Relaxed structures from a DFT study of Pd on Si's site in SiGe (F-43m)

They can include metastable forms and reference structures, such as a clean host or a free molecule. Learned potentials proposed many of the starting structures, and made any amorphous part.

A periodic cell (Ge128PdSi127), relaxed in DD-r2SCAN (7.7% exact exchange):
256
Lattice="-11.077 11.077 11.077 11.077 -11.077 11.077 11.077 11.077 -11.077" pbc="T T T"
Si 6.933 9.685 -6.933
Si 12.463 9.686 -6.92
Ge 8.32 11.074 -5.554
Ge 8.311 5.535 -5.532
Ge 13.848 5.555 -5.496
Ge 11.077 8.299 -5.537
Si 4.156 4.155 -4.157
Si 6.922 6.924 -4.155
Si 9.691 9.69 -4.157
Si 6.937 12.466 -4.181
Si 9.68 4.167 -4.115
Si 15.234 4.158 -4.129
Si 12.458 6.937 -4.127
Ge 2.769 2.772 -2.771
Ge 5.534 5.546 -2.767
Ge 8.3 8.312 -2.767
Ge 5.555 11.075 -2.812
Ge 11.074 11.077 -2.771
Ge 8.298 13.846 -2.77
Ge 5.534 16.612 -2.776
Ge 2.768 19.376 -2.77
Ge 8.295 2.773 -2.745
Ge 13.848 2.772 -2.747
Ge 11.073 5.551 -2.745
Si 4.168 12.474 -1.457
Si 4.143 1.386 -1.377
Si 9.685 1.385 -1.37
Si 15.237 1.385 -1.37
Si 1.385 4.161 -1.388
Si 6.909 4.163 -1.372
Si 12.462 4.161 -1.37
Si 4.143 6.937 -1.39
Si 9.683 6.937 -1.372
Si 6.909 9.703 -1.39
Si 9.685 12.461 -1.388
Si 6.902 15.222 -1.381
Si 4.144 17.98 -1.381
Ge 2.701 11.147 -0.149
Ge 8.297 -0.005 0.007
Ge 13.853 -0.007 0.007
Ge 19.396 -0.004 0.006
Ge 0.006 2.774 0.001
Ge 5.526 2.774 0.006
Ge 11.07 2.776 0.007
Ge 16.625 2.775 0.007
Ge 13.851 5.549 0.007
Ge 2.763 5.551 -0.001
Ge 8.284 5.562 0.005
Ge 0.015 8.341 -0.001
Ge 11.072 8.32 0.006
Ge 5.487 8.359 0
Ge 8.295 11.083 -0.001
Ge 5.506 13.832 -0.001
Ge 2.754 16.584 -0.001
Ge 0.005 19.373 -0.001
Si 1.384 1.385 1.385
Si 6.912 1.385 1.385
Si 12.461 1.385 1.385
Si 18.01 1.385 1.385
Si -1.375 4.163 1.384
Si 4.143 4.163 1.386
Si 9.678 4.169 1.384
Si 15.245 4.169 1.385
Si 1.384 6.942 1.385
Si 12.461 6.934 1.385
Si 6.888 6.958 1.383
Si 9.683 9.703 1.386
Si -1.294 9.784 1.406
Si 4.063 9.784 1.364
Pd 1.382 12.458 1.385
Si 6.904 12.462 1.385
Si -1.294 15.14 1.365
Si 4.063 15.14 1.405
Si 1.384 17.982 1.385
Si -1.375 20.761 1.386
Ge 0.007 -0.004 2.769
Ge 5.526 -0.004 2.763
Ge 11.07 -0.007 2.763
Ge 16.625 -0.005 2.763
Ge -2.758 2.774 2.763
Ge 2.762 2.774 2.769
Ge 8.297 2.775 2.763
Ge 13.853 2.776 2.763
Ge 11.071 5.549 2.763
Ge 0.005 5.551 2.771
Ge 5.524 5.554 2.767
Ge 2.753 8.341 2.77
Ge 8.292 8.322 2.767
Ge -2.719 8.359 2.77
Ge 5.506 11.092 2.77
Ge -2.737 13.831 2.771
Ge 8.295 13.841 2.771
Ge 0.014 16.584 2.77
Ge 5.487 16.565 2.77
Ge -2.756 19.37 2.767
Ge 2.763 19.373 2.771
Ge 0.067 11.146 2.921
Ge 2.699 13.777 2.916
Si 6.909 -1.393 4.142
Si 12.462 -1.391 4.14
Si -1.375 1.386 4.147
Si 4.143 1.384 4.147
Si 9.685 1.385 4.14
Si 15.237 1.384 4.14
Si -4.141 4.163 4.142
Si 6.912 4.162 4.144
Si 12.461 4.161 4.14
Si 9.684 6.934 4.144
Si 1.383 4.161 4.157
Si -1.374 6.936 4.16
Si 4.144 6.944 4.15
Si -4.141 9.703 4.16
Si 1.396 9.678 4.227
Si 6.902 9.702 4.15
Si 4.166 12.45 4.225
Si -1.4 12.474 4.227
Si 9.685 12.463 4.157
Si -4.134 15.221 4.15
Si 1.372 15.244 4.225
Si 6.909 15.22 4.159
Si -1.375 17.98 4.15
Si 4.143 17.987 4.159
Ge 5.534 -2.776 5.537
Ge 11.073 -2.781 5.515
Ge 16.621 -2.775 5.524
Ge 2.769 -0.002 5.541
Ge 8.295 -0.004 5.515
Ge 13.848 -0.002 5.517
Ge 0 2.772 5.54
Ge 5.526 2.773 5.523
Ge 11.074 2.772 5.517
Ge 16.627 2.773 5.515
Ge -2.766 5.546 5.537
Ge 2.768 5.548 5.54
Ge 8.301 5.545 5.524
Ge 13.85 5.551 5.515
Ge -5.532 8.312 5.537
Ge 5.534 8.312 5.545
Ge 11.073 8.32 5.523
Ge 8.298 11.078 5.54
Ge -5.53 13.846 5.54
Ge -0.003 8.291 5.582
Ge -2.787 11.075 5.582
Ge 2.782 11.064 5.597
Ge 5.554 13.849 5.581
Ge -0.014 13.86 5.597
Si 9.691 -6.92 6.926
Si 6.922 -4.154 6.925
Si 12.458 -4.168 6.896
Si 4.156 -1.386 6.926
Si 9.68 -1.397 6.885
Si 15.234 -1.388 6.898
Si 1.384 1.385 6.923
Si 6.909 1.381 6.896
Si 12.461 1.385 6.892
Si -1.388 4.155 6.926
Si 4.155 4.157 6.92
Si 9.688 4.158 6.899
Si 15.243 4.167 6.884
Si -4.154 6.924 6.925
Si 6.923 6.923 6.922
Si 12.465 6.938 6.896
Si -6.922 9.69 6.926
Si -1.389 9.689 6.948
Si 9.689 9.691 6.92
Si 1.388 6.909 6.951
Si 4.166 9.68 6.962
Si -4.169 12.465 6.951
Si 1.384 12.462 6.955
Si 6.936 12.458 6.95
Ge 11.063 -0.013 8.25
Ge 13.859 2.783 8.249
Ge 8.319 -8.304 8.323
Ge 5.544 -5.532 8.322
Ge 11.077 -5.529 8.307
Ge 2.772 -2.757 8.323
Ge 8.312 -2.765 8.302
Ge 13.848 -2.786 8.265
Ge 5.547 0.001 8.307
Ge 2.771 2.77 8.306
Ge 8.291 2.772 8.266
Ge -0.004 5.526 8.324
Ge 5.545 5.535 8.31
Ge 11.074 5.556 8.265
Ge -2.776 8.302 8.322
Ge 2.773 8.296 8.332
Ge 8.311 8.301 8.31
Ge -5.552 11.074 8.324
Ge -0.003 11.075 8.33
Ge 5.55 11.073 8.332
Ge 11.076 11.075 8.306
Si 12.45 -1.398 9.621
Si 9.679 1.373 9.622
Si 12.473 4.168 9.621
Si 9.702 -9.693 9.7
Si 6.933 -6.915 9.702
Si 4.162 -4.143 9.702
Si 9.702 -4.133 9.697
Si 1.383 -1.374 9.7
Si 6.943 -1.375 9.697
Si 4.16 1.386 9.689
Si 1.386 4.144 9.7
Si 6.936 4.143 9.687
Si -1.393 6.913 9.703
Si 4.162 6.91 9.705
Si 9.703 6.91 9.687
Si -4.165 9.685 9.703
Si 1.384 9.686 9.707
Si 6.936 9.684 9.705
Si 12.46 9.686 9.689
Ge 11.147 2.701 10.929
Ge 8.321 -5.523 11.079
Ge 5.553 -2.755 11.079
Ge 2.774 0.007 11.078
Ge 8.34 0.015 11.077
Ge -0.005 2.762 11.078
Ge 5.55 2.764 11.076
Ge -2.785 5.525 11.079
Ge 2.773 5.527 11.083
Ge 8.358 5.488 11.077
Ge -5.552 8.293 11.079
Ge -0.005 8.298 11.084
Ge 5.561 8.285 11.083
Ge -8.315 11.073 11.078
Si 6.957 -4.119 12.464
Si 4.163 -1.374 12.461
Si 1.384 1.385 12.462
Si 6.941 1.385 12.462
Si -1.394 4.144 12.461
Si 4.163 4.144 12.463
Si -4.189 6.889 12.464
Si 1.384 6.913 12.462
Si 6.957 6.889 12.46
Si -6.934 9.684 12.461
Si -1.4 9.678 12.462
Si 4.168 9.678 12.461
Ge 5.561 -5.515 13.841
Ge 2.773 -2.757 13.84
Ge -0.005 0.007 13.846
Ge 5.55 0.006 13.848
Ge 2.773 2.762 13.846
Ge -0.005 5.527 13.84
Ge 5.553 5.525 13.844
Ge -2.793 8.285 13.841
Ge 2.774 8.298 13.84
Si 4.162 -4.14 15.219
Si 1.386 -1.374 15.224
Si 4.16 1.384 15.234
Si 1.383 4.144 15.224
Si -1.394 6.91 15.219
Si 4.162 6.913 15.221
Ge 2.771 0 16.618
Ge -0.003 2.77 16.618
Ge -2.777 5.535 16.614
Ge 2.772 5.527 16.6
Si 1.384 1.385 18

A periodic cell (Ge128PdSi127, charge -1, net moment 1 μB), relaxed in DD-r2SCAN (7.7% exact exchange):
256
Lattice="-11.077 11.077 11.077 11.077 -11.077 11.077 11.077 11.077 -11.077" pbc="T T T"
Ge 11.07 11.072 -8.309
Si 15.23 6.922 -6.923
Si 12.455 9.685 -6.925
Si 9.684 12.462 -6.93
Ge 13.846 5.538 -5.537
Ge 11.071 8.294 -5.544
Ge 8.306 11.072 -5.545
Si 6.925 6.906 -4.161
Si 12.464 6.924 -4.151
Si 4.163 9.685 -4.166
Si 9.689 9.685 -4.159
Si 6.924 12.463 -4.162
Si 4.16 15.237 -4.159
Si 4.149 4.156 -4.139
Si 15.234 4.166 -4.142
Ge 2.757 2.77 -2.757
Ge 8.309 2.766 -2.766
Ge 13.856 2.773 -2.758
Ge 5.538 5.538 -2.762
Ge 11.077 5.538 -2.769
Ge 2.778 8.305 -2.773
Ge 8.305 8.299 -2.776
Ge 5.542 11.075 -2.777
Ge 11.072 11.074 -2.775
Ge 2.78 13.847 -2.78
Ge 2.764 19.382 -2.759
Si 4.147 1.383 -1.379
Si 9.699 1.387 -1.382
Si 15.238 1.385 -1.376
Si 20.745 1.388 -1.361
Si 1.378 4.16 -1.377
Si 6.924 4.151 -1.382
Si 12.472 4.166 -1.38
Si 4.157 6.924 -1.382
Si 9.691 6.922 -1.385
Si 1.396 9.692 -1.396
Si 6.923 9.689 -1.39
Si 4.158 12.46 -1.391
Si 1.398 15.233 -1.389
Si 1.372 20.762 -1.374
Ge 2.76 -0.002 0.004
Ge 8.313 0 0.001
Ge 19.373 -0.007 0.012
Ge 5.536 2.767 0.002
Ge 11.085 2.775 0.001
Ge 16.618 2.778 0.004
Ge 2.768 5.542 0.003
Ge 8.307 5.537 0.001
Ge 13.857 5.563 0.001
Ge 0 8.325 0.001
Ge 5.539 8.31 0.002
Ge 11.074 8.309 -0.002
Ge 2.774 11.078 -0.003
Ge 8.307 11.077 -0.005
Ge 0.016 13.845 -0.018
Ge 5.539 13.844 -0.001
Ge 2.776 16.615 0
Si 4.147 -1.388 1.386
Si 1.376 1.386 1.387
Si 6.923 1.382 1.385
Si 12.469 1.386 1.383
Si 18 1.387 1.385
Si 4.151 4.154 1.385
Si 9.694 4.154 1.385
Si 15.236 4.17 1.384
Si 1.385 6.933 1.381
Si 6.923 6.923 1.385
Si 12.46 6.933 1.389
Si 4.155 9.695 1.386
Si 9.69 9.695 1.384
Si 1.389 12.462 1.381
Si 6.923 12.459 1.385
Si 4.156 15.228 1.386
Si 1.376 17.983 1.388
Ge 8.306 -2.767 2.768
Ge 5.532 0 2.769
Ge 11.085 -0.002 2.766
Ge 16.626 -0.007 2.758
Ge 2.76 2.775 2.769
Ge 8.309 2.767 2.768
Ge 13.855 2.776 2.763
Ge 5.538 5.537 2.769
Ge 11.077 5.542 2.767
Ge -0.012 5.563 2.769
Ge 2.771 8.309 2.772
Ge 8.306 8.31 2.768
Ge 0.003 11.079 2.768
Ge 5.539 11.077 2.775
Ge 11.071 11.078 2.773
Ge 2.772 13.843 2.771
Ge 8.306 13.844 2.771
Ge -0.014 16.582 2.76
Ge 2.762 19.376 2.768
Si 12.473 -1.392 4.144
Si 18.002 -1.397 4.148
Si 9.698 1.383 4.149
Si 15.254 1.388 4.131
Si 12.467 4.16 4.147
Si -1.405 6.97 4.135
Si -1.39 17.974 4.15
Si 6.921 -1.382 4.152
Si 4.146 1.387 4.152
Si 1.373 4.166 4.15
Si 6.921 4.151 4.152
Si 4.154 6.922 4.155
Si 9.688 6.924 4.152
Si 1.387 9.697 4.152
Si 6.922 9.689 4.16
Si 12.449 9.692 4.166
Si -1.369 12.456 4.17
Si 4.156 12.464 4.162
Si 9.687 12.46 4.161
Si 1.384 15.224 4.158
Ge 8.304 -5.535 5.54
Ge 5.536 -2.768 5.536
Ge 11.081 -2.772 5.529
Ge 16.619 -2.786 5.531
Ge 2.763 -0.003 5.534
Ge 8.311 0.001 5.534
Ge 13.883 -0.004 5.502
Ge -0.011 2.773 5.528
Ge 5.536 2.766 5.536
Ge 11.088 2.77 5.527
Ge 16.622 2.776 5.53
Ge 2.768 5.538 5.539
Ge 8.307 5.538 5.532
Ge 13.849 5.546 5.536
Ge -2.77 5.563 5.527
Ge -5.538 8.325 5.539
Ge -0.001 8.317 5.538
Ge 5.54 8.299 5.546
Ge 11.067 8.305 5.543
Ge -2.771 11.079 5.543
Ge 2.773 11.074 5.545
Ge 8.303 11.075 5.547
Ge 5.539 13.852 5.548
Ge -2.78 16.582 5.525
Ge -5.558 13.845 5.556
Ge 0.015 13.839 5.554
Si 9.685 -6.917 6.93
Si 12.463 -4.154 6.922
Si 6.926 -4.144 6.923
Si 4.156 -1.38 6.92
Si 9.704 -1.385 6.911
Si 1.369 1.383 6.909
Si 6.926 1.385 6.919
Si 12.515 1.386 6.87
Si 4.15 4.147 6.923
Si -1.389 4.166 6.912
Si 9.696 4.156 6.909
Si -4.158 6.933 6.924
Si 1.381 6.924 6.921
Si 6.92 6.906 6.931
Si 12.459 6.923 6.925
Si -6.935 9.692 6.936
Si -1.388 9.697 6.927
Si 4.156 9.685 6.929
Si 9.682 9.685 6.936
Si -4.158 12.462 6.928
Si 1.399 12.46 6.938
Si 6.921 12.463 6.932
Si -1.382 15.224 6.924
Ge 11.155 -0.007 8.229
Ge 8.3 -8.301 8.317
Ge 5.538 -5.514 8.32
Ge 11.073 -5.531 8.311
Ge 2.769 -2.76 8.309
Ge 8.307 -2.752 8.308
Ge 5.539 0.001 8.304
Ge -2.771 2.775 8.299
Ge 2.753 2.762 8.293
Ge 8.326 2.767 8.291
Ge -5.536 5.542 8.307
Ge -0.001 5.538 8.307
Ge 5.548 5.505 8.322
Ge 11.078 5.533 8.306
Ge -2.768 8.309 8.311
Ge 2.774 8.294 8.314
Ge 8.303 8.291 8.316
Ge -5.543 11.078 8.313
Ge 0.005 11.074 8.313
Ge 5.54 11.072 8.315
Ge 11.039 11.073 8.345
Si 9.808 1.392 9.576
Si 6.921 -6.907 9.699
Si 4.173 -4.107 9.712
Si 9.693 -4.137 9.692
Si 1.38 -1.38 9.695
Si 6.967 -1.323 9.703
Si -1.388 1.387 9.685
Si 4.137 1.379 9.676
Si 1.384 4.147 9.689
Si 6.916 4.088 9.717
Si -4.154 4.154 9.691
Si -6.921 6.924 9.697
Si -1.385 6.922 9.693
Si 4.158 6.897 9.697
Si 9.683 6.898 9.702
Si -4.153 9.695 9.695
Si 1.39 9.685 9.695
Si 6.92 9.68 9.699
Ge 8.427 0.128 10.957
Ge 11.067 -8.301 11.084
Ge 8.304 -5.515 11.081
Ge 5.557 -2.695 11.097
Ge 2.765 0.001 11.079
Ge 5.56 2.652 11.099
Ge -0.004 2.766 11.076
Ge -2.77 5.537 11.077
Ge 2.783 5.505 11.087
Ge 8.303 5.494 11.081
Ge -5.538 8.31 11.079
Ge 0.006 8.299 11.079
Ge 5.541 8.286 11.08
Ge 11.068 8.291 11.082
Ge 2.775 11.072 11.079
Si 9.681 -1.322 12.418
Si 9.686 -6.907 12.463
Si 6.922 -4.117 12.462
Si 4.164 -1.323 12.506
Pd 6.922 1.184 12.462
Si 1.379 1.385 12.466
Si 4.178 4.088 12.455
Si 9.667 4.088 12.469
Si -1.388 4.151 12.461
Si -4.154 6.923 12.462
Si 1.392 6.906 12.459
Si 6.923 6.891 12.462
Si -1.379 9.689 12.461
Si 4.159 9.68 12.459
Si 9.686 9.68 12.465
Ge 8.304 -8.299 13.843
Ge 5.541 -5.515 13.843
Ge 2.768 -2.752 13.846
Ge 8.288 -2.695 13.827
Ge 8.285 2.652 13.824
Ge -5.538 5.537 13.847
Ge -0.008 5.538 13.847
Ge 5.542 5.494 13.843
Ge 2.777 8.291 13.842
Ge 8.304 8.286 13.844
Ge 2.752 2.767 13.865
Ge 5.418 0.128 13.967
Si 6.924 -6.907 15.226
Si 4.152 -4.137 15.232
Si 6.878 -1.323 15.221
Si 6.93 4.088 15.207
Si -4.155 4.154 15.233
Si 1.37 4.156 15.236
Si -1.388 6.924 15.227
Si 4.162 6.898 15.222
Si 4.037 1.392 15.348
Ge -0.012 2.77 16.627
Ge 2.767 5.533 16.618
Ge 2.69 -0.007 16.695
Si 1.331 1.386 18.054

A periodic cell (Ge128PdSi127, charge +1, net moment 1 μB), relaxed in r2SCAN:
256
Lattice="-11.0935 11.0935 11.0935 11.0935 -11.0935 11.0935 11.0935 11.0935 -11.0935" pbc="T T T"
Si 9.707 9.703 -9.705
Ge 11.091 11.09 -8.318
Si 6.934 9.705 -6.933
Si 12.478 9.703 -6.934
Ge 11.092 8.313 -5.55
Ge 13.876 5.543 -5.543
Ge 5.546 8.321 -5.546
Ge 8.316 11.09 -5.543
Ge 5.547 13.869 -5.549
Si 4.157 4.164 -4.156
Si 9.704 4.163 -4.155
Si 15.258 4.159 -4.151
Si 6.932 6.935 -4.159
Si 12.476 6.93 -4.16
Si 9.706 9.705 -4.161
Si 6.929 12.488 -4.155
Ge 2.773 2.773 -2.772
Ge 8.319 2.775 -2.77
Ge 13.869 2.774 -2.767
Ge 11.092 5.547 -2.77
Ge 5.545 5.551 -2.772
Ge 2.775 8.331 -2.768
Ge 8.319 8.32 -2.773
Ge 13.866 8.317 -2.775
Ge 5.539 11.09 -2.765
Ge 5.546 16.638 -2.773
Ge 2.773 19.407 -2.769
Si 4.162 1.388 -1.389
Si 9.703 1.387 -1.383
Si 15.256 1.386 -1.382
Si 1.387 4.161 -1.385
Si 6.929 4.163 -1.384
Si 12.478 4.16 -1.384
Si 4.154 6.941 -1.381
Si 9.705 6.936 -1.384
Si 15.249 6.932 -1.385
Si 6.934 9.713 -1.382
Si 12.478 9.705 -1.388
Si 4.149 12.507 -1.375
Si 4.155 18.014 -1.382
Si 1.388 20.797 -1.385
Ge 8.316 -0.002 0.001
Ge 13.867 0 0.001
Ge 19.416 -0.002 0.004
Ge 0.004 2.774 0.005
Ge 5.545 2.773 0
Ge 11.09 2.775 0.001
Ge 16.642 2.773 0.003
Ge 2.772 5.548 0.001
Ge 13.865 5.546 0.002
Ge 8.316 5.551 -0.001
Ge 5.543 8.33 -0.002
Ge 11.094 8.32 0
Ge 2.764 11.099 0.012
Ge 8.326 11.096 0.001
Ge 5.557 13.87 0.006
Ge 2.764 16.621 0.009
Ge 0.001 19.41 0.002
Si 15.254 -1.388 1.389
Si 1.386 1.385 1.387
Si 6.93 1.386 1.386
Si 12.48 1.388 1.387
Si 18.029 1.386 1.388
Si -1.386 4.161 1.388
Si 4.158 4.161 1.386
Si 9.703 4.163 1.389
Si 15.256 4.163 1.385
Si 1.386 6.936 1.387
Si 6.93 6.94 1.393
Si 12.48 6.933 1.387
Si 4.156 9.724 1.413
Si 9.71 9.707 1.387
Si 6.942 12.48 1.39
Pd 1.386 12.573 1.387
Si 4.16 15.238 1.392
Si 1.386 18.021 1.387
Ge 8.319 -2.775 2.774
Ge 13.866 -2.773 2.772
Ge 5.543 -0.002 2.77
Ge 11.092 0 2.773
Ge 16.643 -0.002 2.773
Ge -2.773 2.773 2.774
Ge 2.769 2.774 2.769
Ge 8.317 2.773 2.771
Ge 13.869 2.775 2.773
Ge 0 5.548 2.773
Ge 5.545 5.547 2.772
Ge 11.094 5.546 2.772
Ge -2.771 8.33 2.776
Ge 2.776 8.316 2.777
Ge 8.326 8.32 2.774
Ge 0.008 11.099 2.761
Ge 5.566 11.095 2.787
Ge 0.008 16.621 2.765
Ge -2.77 19.407 2.774
Ge 2.772 19.41 2.772
Ge 2.855 13.833 2.852
Si -1.376 12.507 4.148
Si 15.25 -4.157 4.162
Si 6.929 -1.389 4.155
Si 12.48 -1.386 4.157
Si -1.39 1.388 4.163
Si 4.15 1.383 4.15
Si 9.703 1.386 4.156
Si 15.256 1.387 4.157
Si -4.157 4.163 4.158
Si 1.385 4.161 4.159
Si 6.931 4.159 4.157
Si 12.481 4.16 4.157
Si -1.382 6.941 4.155
Si 4.164 6.931 4.165
Si 9.71 6.932 4.159
Si 1.411 9.726 4.154
Si 6.946 9.701 4.169
Si 4.221 12.468 4.221
Si 1.392 15.236 4.158
Si -1.383 18.014 4.156
Si 4.159 18.025 4.159
Ge 5.546 -2.774 5.547
Ge 11.092 -2.773 5.541
Ge 2.769 -0.002 5.543
Ge 8.313 0 5.539
Ge 13.866 0.003 5.542
Ge -0.001 2.773 5.546
Ge 5.529 2.776 5.53
Ge 11.091 2.774 5.541
Ge 2.771 5.547 5.546
Ge 8.316 5.549 5.541
Ge 13.867 5.547 5.544
Ge -2.772 5.551 5.545
Ge -5.547 8.32 5.547
Ge -0.002 8.331 5.542
Ge 5.549 8.32 5.549
Ge 11.093 8.317 5.549
Ge -2.767 11.09 5.539
Ge -2.774 16.638 5.547
Ge 8.326 -5.544 5.55
Ge 13.867 -5.542 5.552
Ge 2.786 11.095 5.565
Ge 8.328 11.093 5.553
Ge 0.006 13.87 5.556
Ge 5.589 13.876 5.589
Si 9.71 -6.934 6.936
Si 6.931 -4.162 6.932
Si 12.473 -4.153 6.938
Si 4.153 -1.39 6.929
Si 9.698 -1.392 6.921
Si 15.249 -1.38 6.934
Si 1.385 1.386 6.931
Si 6.906 1.381 6.907
Si 12.476 1.387 6.926
Si -1.384 4.164 6.93
Si 4.156 4.159 6.931
Si 9.701 4.159 6.925
Si 15.255 4.163 6.929
Si -4.159 6.935 6.932
Si 1.393 6.941 6.929
Si 6.934 6.932 6.935
Si 12.484 6.93 6.934
Si -6.934 9.705 6.935
Si -1.383 9.713 6.934
Si 4.167 9.701 6.946
Si 9.712 9.704 6.938
Si -4.156 12.488 6.929
Si 1.39 12.48 6.942
Si 6.959 12.474 6.96
Ge 8.336 -8.318 8.337
Ge 5.549 -5.544 8.327
Ge 11.095 -5.546 8.322
Ge 8.317 -2.773 8.318
Ge 0.001 -0.002 8.317
Ge 5.537 0 8.314
Ge 11.079 0.002 8.302
Ge -2.771 2.775 8.319
Ge 2.77 2.773 8.317
Ge 8.277 2.783 8.278
Ge 13.86 2.776 8.311
Ge 5.54 5.55 8.317
Ge 11.083 5.543 8.317
Ge -0.001 5.552 8.316
Ge -2.774 8.321 8.319
Ge 2.773 8.32 8.326
Ge 8.319 8.32 8.32
Ge -5.544 11.09 8.317
Ge 0 11.096 8.326
Ge 5.552 11.093 8.329
Si 9.645 1.374 9.647
Si 9.716 -9.71 9.717
Si 6.935 -6.935 9.71
Si 9.702 -4.163 9.702
Si 6.919 -1.393 9.699
Si 12.454 -1.368 9.714
Si -1.384 1.387 9.704
Si 4.155 1.386 9.704
Si 12.474 4.143 9.709
Si -4.155 4.163 9.704
Si 1.388 4.163 9.703
Si 6.923 4.159 9.702
Si -1.384 6.937 9.705
Si 4.158 6.932 9.71
Si 9.707 6.932 9.708
Si -4.162 9.705 9.707
Si 1.386 9.707 9.71
Si 6.937 9.704 9.713
Ge 11.011 2.739 11.016
Ge 8.321 -5.546 11.095
Ge 5.54 -2.774 11.093
Ge 11.089 -2.778 11.09
Ge 2.772 0 11.092
Ge 8.3 0.001 11.08
Ge 0 2.775 11.09
Ge 5.539 2.774 11.091
Ge -2.77 5.548 11.093
Ge 2.771 5.546 11.095
Ge 8.315 5.544 11.084
Ge -5.551 8.313 11.093
Ge 0 8.32 11.095
Ge 5.547 8.318 11.093
Ge -8.319 11.09 11.092
Si 6.936 -4.154 12.474
Si 4.156 -1.386 12.48
Si 9.71 -1.37 12.455
Si 1.386 1.388 12.48
Si 6.924 1.387 12.477
Si 9.705 4.145 12.475
Si -1.384 4.16 12.479
Si 4.156 4.16 12.482
Si -4.159 6.931 12.476
Si 1.386 6.934 12.48
Si 6.932 6.931 12.484
Si -6.935 9.703 12.479
Si -1.389 9.706 12.479
Ge 5.55 -5.542 13.868
Ge 2.771 -2.773 13.867
Ge 0.001 0 13.868
Ge 5.54 0.003 13.866
Ge -2.767 2.774 13.869
Ge 2.772 2.775 13.87
Ge 8.309 2.776 13.861
Ge -5.542 5.545 13.877
Ge 0.001 5.546 13.866
Ge 5.543 5.548 13.868
Si 6.932 -1.38 15.249
Si 4.161 -4.157 15.251
Si 1.388 -1.388 15.256
Si -1.383 1.386 15.257
Si 4.156 1.387 15.257
Si -4.151 4.159 15.259
Si 1.385 4.163 15.258
Si 6.927 4.163 15.256
Si -1.386 6.932 15.251
Ge 2.772 -0.002 16.644
Ge 0.002 2.773 16.643
Ge 5.543 2.775 16.642
Si 1.387 1.386 18.03
Ge 0.003 -0.002 19.417
